Relaxed point defects in K3HgInS4 (P212121)

Each is one defect in a periodic cell, named by the atoms that it adds and removes. Nearby atoms may have rearranged, and its site needn't be the most stable one. Unless it was free, the lattice is the bulk crystal's, which may come from another functional.

One S vacancy (Hg8In8K24S31, charge +2), loosely relaxed in r2SCAN:
71
Lattice="-7.3307 0 -11.5581 -7.3307 0 11.5581 -7.3307 12.321 0" pbc="T T T"
K -10.393 5.139 -10.205
S -13.47 11.645 -10.087
In -6.927 1.476 -9.143
Hg -15.174 10.779 -8.177
S -8.567 0.751 -7.374
S -8.55 5.534 -7.251
K -11.626 11.201 -7.198
K -11.371 7.233 -6.973
S -13.934 9.046 -6.693
K -10.282 3.053 -5.863
K -6.705 3.116 -5.606
S -10.211 9.362 -4.948
K -15.082 11.255 -4.59
K -7.823 7.3 -4.407
S -12.189 0.659 -4.319
S -4.895 0.664 -4.345
K -15.14 7.263 -4.302
S -12.154 5.379 -4.194
Hg -11.475 7.701 -3.386
In -18.728 10.834 -3.353
In -11.409 10.855 -3.396
S -8.664 3.241 -3.144
S -13.258 9.42 -2.551
Hg -10.477 1.518 -2.388
Hg -3.221 1.536 -2.392
In -10.539 4.701 -2.39
K -6.77 0.95 -1.598
S -17.118 11.543 -1.561
S -9.8 11.568 -1.605
S -9.753 6.851 -1.473
K -14.144 1.109 -1.404
K -6.814 5.323 -1.397
S -17.133 6.798 -1.45
K -14.217 5.092 -1.232
S -11.658 3.191 -0.783
S -4.547 3.173 -0.821
K -15.338 9.21 -0.235
K -8.003 9.335 -0.218
K -11.649 9.193 0.13
K -19.005 9.194 0.172
S -15.434 2.986 0.859
K -3.139 0.968 1.134
K -10.644 0.919 1.209
S -13.484 11.732 1.337
K -10.643 5.282 1.397
S -6.199 6.818 1.514
S -13.485 6.945 1.559
Hg -14.151 4.634 2.403
S -16.961 9.088 2.497
S -9.646 9.066 2.488
In -6.619 1.24 2.731
Hg -6.511 4.728 2.813
S -12.393 2.908 3.235
S -4.967 2.894 3.247
In -7.824 7.623 3.288
In -15.086 7.657 3.341
Hg -15.363 10.819 3.443
S -8.616 0.937 4.012
S -8.584 5.381 4.132
K -11.355 11.144 4.405
K -11.481 7.222 4.573
S -13.913 9.26 4.839
K -10.426 3.085 5.643
K -6.664 3.103 6.122
S -10.201 9.31 6.668
K -15.08 11.272 7.101
S -12.215 5.385 7.355
Hg -11.5 7.672 8.184
S -8.78 3.244 8.333
S -13.259 9.397 9.026
In -10.633 4.67 9.179

One S vacancy (Hg8In8K24S31), loosely relaxed in r2SCAN:
71
Lattice="-7.3307 0 -11.5581 -7.3307 0 11.5581 -7.3307 12.321 0" pbc="T T T"
S -13.396 11.664 -10.08
K -10.643 4.82 -9.957
In -6.881 1.462 -9.099
Hg -15.15 10.719 -8.206
S -8.371 0.693 -7.241
S -8.497 5.584 -7.189
K -11.52 11.189 -7.199
K -11.355 7.155 -6.968
S -13.856 8.984 -6.745
K -10.251 3.017 -5.81
K -6.659 3.116 -5.558
S -10.191 9.345 -4.913
K -14.987 11.167 -4.608
K -15.188 7.183 -4.422
K -7.74 7.386 -4.43
S -4.864 0.641 -4.314
S -12.243 0.722 -4.164
S -12.165 5.354 -4.138
Hg -11.473 7.674 -3.376
In -11.385 10.834 -3.353
In -18.745 10.876 -3.314
S -8.671 3.239 -3.105
S -13.235 9.391 -2.52
Hg -3.152 1.526 -2.397
Hg -10.499 1.532 -2.285
In -10.539 4.704 -2.339
K -6.814 1.019 -1.584
S -9.776 11.552 -1.568
K -6.795 5.324 -1.472
S -9.742 6.86 -1.46
S -17.127 11.546 -1.518
K -14.131 1.104 -1.357
S -17.107 6.799 -1.448
K -14.24 5.088 -1.191
S -4.514 3.162 -0.877
S -11.659 3.225 -0.703
K -15.352 9.249 -0.222
K -7.974 9.262 -0.197
K -19.035 9.087 0.231
K -11.708 9.315 0.243
S -15.46 2.952 0.925
K -3.23 0.933 1.183
S -13.716 11.896 1.229
K -10.505 0.984 1.303
K -10.616 5.291 1.493
S -6.26 6.67 1.459
S -13.5 6.951 1.545
Hg -7.231 4.281 1.795
Hg -14.202 4.654 2.431
In -6.818 1.696 2.458
S -9.571 9.037 2.491
S -16.948 9.121 2.522
S -12.393 2.965 3.254
In -7.766 7.463 3.296
In -15.077 7.716 3.344
Hg -15.187 10.927 3.251
S -4.756 2.456 3.47
S -8.599 0.892 4.08
S -8.707 5.444 4.277
K -11.477 11.55 4.448
K -11.417 7.312 4.578
S -13.854 9.314 4.786
K -10.37 3.086 5.612
K -6.69 3.201 5.859
S -10.215 9.406 6.663
K -15.086 11.37 6.956
S -12.183 5.418 7.361
Hg -11.431 7.71 8.188
S -8.728 3.246 8.321
S -13.252 9.393 9.035
In -10.588 4.672 9.166

One S vacancy (Hg8In8K24S31, charge +1, atomic moments summing to 0.6 μB), relaxed in r2SCAN:
71
Lattice="-7.3307 0 -11.5581 -7.3307 0 11.5581 -7.3307 12.321 0" pbc="T T T"
K -10.483 5.051 -10.129
S -13.449 11.632 -10.074
In -6.925 1.448 -9.122
Hg -15.182 10.725 -8.182
S -8.516 0.705 -7.325
S -8.507 5.556 -7.217
K -11.55 11.171 -7.203
K -11.376 7.153 -6.981
S -13.893 9.004 -6.706
K -10.27 3.049 -5.849
K -6.684 3.119 -5.577
S -10.198 9.343 -4.922
K -15.034 11.223 -4.601
K -7.769 7.335 -4.419
S -4.878 0.647 -4.332
S -12.208 0.693 -4.254
K -15.141 7.251 -4.319
S -12.173 5.365 -4.144
Hg -11.466 7.685 -3.381
In -11.389 10.844 -3.37
In -18.731 10.858 -3.342
S -8.672 3.243 -3.134
S -13.243 9.409 -2.531
Hg -3.186 1.535 -2.39
In -10.542 4.7 -2.358
Hg -10.481 1.523 -2.345
K -6.787 0.98 -1.591
S -9.8 11.568 -1.567
S -9.746 6.852 -1.458
S -17.12 11.54 -1.544
K -14.144 1.103 -1.383
K -6.824 5.301 -1.388
S -17.118 6.801 -1.445
K -14.221 5.08 -1.204
S -4.533 3.178 -0.855
S -11.655 3.194 -0.739
K -15.336 9.237 -0.224
K -7.988 9.307 -0.21
K -19.011 9.145 0.203
K -11.671 9.261 0.195
S -15.447 2.965 0.892
K -3.236 1.028 1.199
K -10.599 0.927 1.266
S -13.607 11.879 1.317
K -10.604 5.275 1.438
S -6.174 6.724 1.511
S -13.487 6.935 1.549
Hg -6.896 4.413 2.274
Hg -14.162 4.633 2.425
In -6.844 1.609 2.503
S -9.591 9.004 2.497
S -16.936 9.109 2.51
S -12.41 2.904 3.253
S -4.9 2.877 3.34
In -7.759 7.514 3.299
In -15.074 7.684 3.342
Hg -15.215 10.886 3.316
S -8.608 0.887 4.089
S -8.619 5.363 4.166
K -11.43 11.314 4.408
K -11.442 7.245 4.572
S -13.865 9.274 4.808
K -10.409 3.067 5.629
K -6.684 3.138 6.001
S -10.203 9.358 6.657
K -15.075 11.312 7.006
S -12.201 5.41 7.355
Hg -11.463 7.697 8.186
S -8.759 3.249 8.33
S -13.253 9.405 9.027
In -10.615 4.678 9.167

One S vacancy (Hg8In8K24S31, charge +2), relaxed in HSE06:
71
Lattice="-7.3307 0 -11.5581 -7.3307 0 11.5581 -7.3307 12.321 0" pbc="T T T"
K -10.388 5.126 -10.222
S -13.466 11.662 -10.074
In -6.929 1.473 -9.124
Hg -15.163 10.782 -8.205
S -8.561 0.734 -7.378
S -8.552 5.55 -7.269
K -11.64 11.197 -7.185
K -11.365 7.253 -6.972
S -13.953 9.044 -6.713
K -10.273 3.053 -5.876
K -6.696 3.117 -5.582
S -10.228 9.366 -4.926
K -15.084 11.241 -4.583
K -7.822 7.31 -4.413
S -12.19 0.649 -4.3
S -4.901 0.648 -4.328
K -15.142 7.273 -4.299
S -12.151 5.389 -4.19
Hg -11.467 7.695 -3.367
In -11.404 10.858 -3.373
In -18.725 10.839 -3.334
S -8.685 3.229 -3.154
S -13.231 9.409 -2.547
Hg -10.486 1.52 -2.41
Hg -3.227 1.531 -2.417
In -10.538 4.699 -2.413
K -6.769 0.968 -1.594
S -17.121 11.565 -1.562
S -9.801 11.583 -1.606
S -17.133 6.779 -1.459
S -9.753 6.835 -1.488
K -14.147 1.121 -1.396
K -6.821 5.308 -1.404
K -14.221 5.078 -1.24
S -4.526 3.177 -0.853
S -11.64 3.195 -0.799
K -15.343 9.203 -0.266
K -8.008 9.344 -0.242
K -11.642 9.191 0.145
K -19.008 9.193 0.189
S -15.418 2.985 0.882
K -3.137 0.977 1.13
K -10.661 0.93 1.21
S -13.475 11.736 1.334
K -10.642 5.28 1.387
S -6.199 6.803 1.511
S -13.48 6.927 1.56
Hg -14.161 4.637 2.426
S -16.935 9.094 2.487
S -9.621 9.07 2.485
In -6.607 1.23 2.742
Hg -6.529 4.735 2.823
S -12.416 2.915 3.243
S -4.987 2.906 3.255
In -7.814 7.62 3.261
In -15.076 7.654 3.319
Hg -15.366 10.819 3.435
S -8.626 0.917 4.001
S -8.595 5.401 4.12
K -11.349 11.13 4.413
K -11.49 7.233 4.573
S -13.93 9.261 4.82
K -10.439 3.089 5.643
K -6.659 3.103 6.169
S -10.216 9.314 6.686
K -15.079 11.254 7.131
S -12.218 5.403 7.36
Hg -11.486 7.669 8.208
S -8.801 3.233 8.333
S -13.232 9.389 9.033
In -10.633 4.673 9.152

One S vacancy (Hg8In8K24S31, charge +1, atomic moments summing to 0.5 μB), relaxed in HSE06:
71
Lattice="-7.3307 0 -11.5581 -7.3307 0 11.5581 -7.3307 12.321 0" pbc="T T T"
K -10.487 5.041 -10.138
S -13.444 11.65 -10.063
In -6.926 1.446 -9.101
Hg -15.168 10.729 -8.206
S -8.517 0.689 -7.329
S -8.513 5.572 -7.232
K -11.552 11.166 -7.193
K -11.376 7.161 -6.99
S -13.905 9.003 -6.73
K -10.273 3.051 -5.868
K -6.68 3.118 -5.56
S -10.216 9.343 -4.904
K -15.037 11.208 -4.594
K -7.771 7.345 -4.42
S -4.883 0.633 -4.312
K -15.143 7.26 -4.328
S -12.207 0.678 -4.241
S -12.169 5.377 -4.139
Hg -11.456 7.681 -3.357
In -11.385 10.846 -3.348
In -18.726 10.859 -3.318
S -8.693 3.231 -3.142
S -13.218 9.4 -2.525
Hg -10.492 1.524 -2.367
Hg -3.194 1.529 -2.41
In -10.54 4.699 -2.376
K -6.788 0.996 -1.58
S -9.804 11.582 -1.565
S -17.121 6.786 -1.457
S -9.742 6.832 -1.466
S -17.117 11.564 -1.543
K -14.145 1.11 -1.38
K -6.828 5.292 -1.405
K -14.226 5.071 -1.211
S -4.521 3.179 -0.88
S -11.633 3.198 -0.753
K -15.341 9.23 -0.252
K -7.992 9.312 -0.231
K -19.011 9.145 0.22
K -11.669 9.26 0.213
S -15.43 2.963 0.915
K -3.236 1.041 1.206
K -10.606 0.938 1.273
S -13.608 11.892 1.325
K -10.616 5.277 1.431
S -6.189 6.703 1.503
S -13.483 6.921 1.552
Hg -6.908 4.424 2.307
Hg -14.171 4.638 2.447
In -6.829 1.594 2.537
S -9.562 9.009 2.49
S -16.91 9.12 2.501
S -12.43 2.913 3.257
S -4.921 2.893 3.346
In -7.754 7.51 3.281
In -15.068 7.681 3.318
Hg -15.207 10.886 3.295
S -8.604 0.873 4.082
S -8.628 5.374 4.144
K -11.426 11.299 4.414
K -11.437 7.252 4.565
S -13.88 9.273 4.787
K -10.407 3.066 5.613
K -6.685 3.148 6.018
S -10.221 9.361 6.675
K -15.076 11.298 7.024
S -12.2 5.423 7.361
Hg -11.452 7.693 8.209
S -8.781 3.239 8.323
S -13.227 9.394 9.035
In -10.615 4.68 9.146

One S vacancy (Hg8In8K24S31), loosely relaxed in HSE06:
71
Lattice="-7.3307 0 -11.5581 -7.3307 0 11.5581 -7.3307 12.321 0" pbc="T T T"
S -13.398 11.676 -10.07
K -10.659 4.814 -9.966
In -6.879 1.454 -9.073
Hg -15.14 10.72 -8.224
S -8.374 0.674 -7.242
S -8.503 5.603 -7.205
K -11.518 11.182 -7.199
K -11.364 7.166 -6.984
S -13.868 8.983 -6.768
K -10.25 3.024 -5.837
K -6.654 3.117 -5.544
S -10.21 9.342 -4.896
K -14.993 11.155 -4.606
K -15.187 7.192 -4.437
K -7.743 7.397 -4.435
S -4.868 0.624 -4.296
S -12.247 0.702 -4.149
S -12.159 5.366 -4.131
Hg -11.462 7.672 -3.353
In -11.374 10.836 -3.331
In -18.741 10.875 -3.286
S -8.691 3.23 -3.12
S -13.21 9.39 -2.516
Hg -3.16 1.521 -2.417
In -10.535 4.703 -2.355
Hg -10.506 1.531 -2.31
K -6.818 1.04 -1.567
S -9.778 11.57 -1.563
K -6.796 5.314 -1.486
S -17.109 6.788 -1.461
S -9.736 6.843 -1.47
S -17.123 11.566 -1.519
K -14.133 1.11 -1.356
K -14.243 5.08 -1.194
S -4.5 3.164 -0.901
S -11.643 3.226 -0.721
K -15.357 9.248 -0.245
K -7.981 9.269 -0.22
K -19.034 9.085 0.256
K -11.703 9.313 0.266
S -15.439 2.946 0.952
K -3.235 0.947 1.192
S -13.713 11.902 1.232
K -10.505 0.993 1.317
S -6.274 6.664 1.444
K -10.643 5.296 1.491
S -13.504 6.937 1.545
Hg -7.209 4.29 1.85
In -6.825 1.671 2.491
Hg -14.208 4.659 2.456
S -9.534 9.038 2.482
S -16.923 9.126 2.513
Hg -15.179 10.93 3.228
S -12.419 2.97 3.26
In -7.758 7.453 3.282
In -15.07 7.715 3.322
S -4.762 2.468 3.47
S -8.607 0.873 4.084
S -8.72 5.456 4.261
K -11.481 11.547 4.452
K -11.407 7.32 4.565
S -13.865 9.312 4.766
K -10.371 3.088 5.588
K -6.689 3.203 5.867
S -10.235 9.411 6.678
K -15.087 11.355 6.962
S -12.18 5.433 7.367
Hg -11.416 7.708 8.209
S -8.754 3.238 8.315
S -13.228 9.379 9.043
In -10.589 4.678 9.149
